Relaxed structures: Zr2Ge

Films of Zr2Ge with (101) faces were cut to different thicknesses. Each has the bulk's composition, and bare surfaces. The in-plane lattice was held at the bulk's, and all atoms relaxed.

The (101) surface of Zr2Ge (I4/mcm), 4.2 Å film, relaxed in r2SCAN (VASP):
6
Lattice="5.4361 0.0058 0 -1.3434 5.2675 0 0 0 15.8613" pbc="T T F"
Zr 3.279 3.001 6.642
Ge 4.716 0.549 6.711
Zr 0.684 5.07 7.519
Zr 0.713 2.295 8.342
Ge 3.461 1.555 9.15
Zr 3.554 4.37 9.22

The (101) surface of Zr2Ge (I4/mcm), 4.2 Å film, relaxed in PBEsol (GPAW):
6
Lattice="5.3757 -0.0009 0 -1.3349 5.2073 0 0 0 15.8613" pbc="T T F"
Ge 4.692 0.511 6.699
Zr 3.266 2.938 6.66
Zr 0.678 4.995 7.517
Zr 0.695 2.282 8.344
Ge 3.391 1.559 9.162
Zr 3.483 4.338 9.201

The (101) surface of Zr2Ge (I4/mcm), 6.2 Å film, relaxed in r2SCAN (VASP):
9
Lattice="5.4361 0.0058 0 -1.3434 5.2675 0 0 0 17.9417" pbc="T T F"
Zr 3.326 2.991 6.641
Ge 4.764 0.497 6.744
Zr 0.677 5.051 7.358
Zr 0.683 2.354 8.571
Ge 3.406 1.565 8.971
Zr 3.504 4.39 9.37
Zr 0.681 5.048 10.584
Ge 2.035 2.615 11.198
Zr 4.808 1.841 11.301

The (101) surface of Zr2Ge (I4/mcm), 6.2 Å film, relaxed in PBEsol (GPAW):
9
Lattice="5.3757 -0.0009 0 -1.3349 5.2073 0 0 0 17.9417" pbc="T T F"
Zr 3.268 2.96 6.663
Ge 4.712 0.498 6.769
Zr 0.662 4.978 7.373
Zr 0.681 2.321 8.574
Ge 3.369 1.546 8.971
Zr 3.453 4.341 9.368
Zr 0.655 4.984 10.569
Ge 2.021 2.587 11.173
Zr 4.764 1.798 11.279

The (101) surface of Zr2Ge (I4/mcm), 8.3 Å film, relaxed in r2SCAN (VASP):
12
Lattice="5.4361 0.0058 0 -1.3434 5.2675 0 0 0 20.0221" pbc="T T F"
Zr 3.312 2.945 6.632
Ge 4.757 0.472 6.694
Zr 0.65 5.047 7.368
Zr 0.722 2.337 8.495
Ge 3.446 1.546 9.002
Zr 3.521 4.368 9.323
Zr 0.616 5.096 10.699
Ge 2.035 2.65 11.02
Zr 4.758 1.86 11.527
Zr 3.487 4.417 12.654
Ge 0.724 3.725 13.328
Zr 2.169 1.251 13.39

The (101) surface of Zr2Ge (I4/mcm), 8.3 Å film, relaxed in PBEsol (GPAW):
12
Lattice="5.3757 -0.0009 0 -1.3349 5.2073 0 0 0 20.0221" pbc="T T F"
Ge 4.7 0.478 6.738
Zr 3.255 2.919 6.663
Zr 0.632 4.974 7.392
Zr 0.726 2.308 8.51
Ge 3.418 1.518 9.002
Zr 3.479 4.309 9.334
Zr 0.6 5.038 10.688
Ge 1.997 2.622 11.02
Zr 4.689 1.832 11.512
Zr 3.447 4.374 12.63
Ge 0.714 3.662 13.284
Zr 2.16 1.221 13.359

The (101) surface of Zr2Ge (I4/mcm), 10.4 Å film, relaxed in r2SCAN (VASP):
15
Lattice="5.4361 0.0058 0 -1.3434 5.2675 0 0 0 22.1026" pbc="T T F"
Zr 3.309 2.979 6.627
Ge 4.763 0.508 6.707
Zr 0.668 5.047 7.353
Zr 0.727 2.355 8.516
Ge 3.457 1.537 8.968
Zr 3.527 4.367 9.312
Zr 0.644 5.064 10.65
Ge 2.061 2.614 11.051
Zr 4.786 1.85 11.453
Zr 3.395 4.469 12.79
Ge 0.671 3.699 13.135
Zr 2.141 1.257 13.587
Zr 4.764 1.868 14.749
Ge -0.65 4.709 15.396
Zr 2.104 3.913 15.476

The (101) surface of Zr2Ge (I4/mcm), 10.4 Å film, relaxed in PBEsol (GPAW):
15
Lattice="5.3757 -0.0009 0 -1.3349 5.2073 0 0 0 22.1026" pbc="T T F"
Zr 3.261 2.94 6.669
Ge 4.72 0.502 6.752
Zr 0.659 4.972 7.381
Zr 0.733 2.314 8.539
Ge 3.431 1.507 8.986
Zr 3.491 4.308 9.33
Zr 0.629 5.002 10.65
Ge 2.035 2.581 11.051
Zr 4.729 1.819 11.452
Zr 3.346 4.42 12.772
Ge 0.648 3.667 13.116
Zr 2.099 1.254 13.563
Zr 4.692 1.842 14.722
Zr 2.078 3.858 15.434
Ge -0.645 4.666 15.351
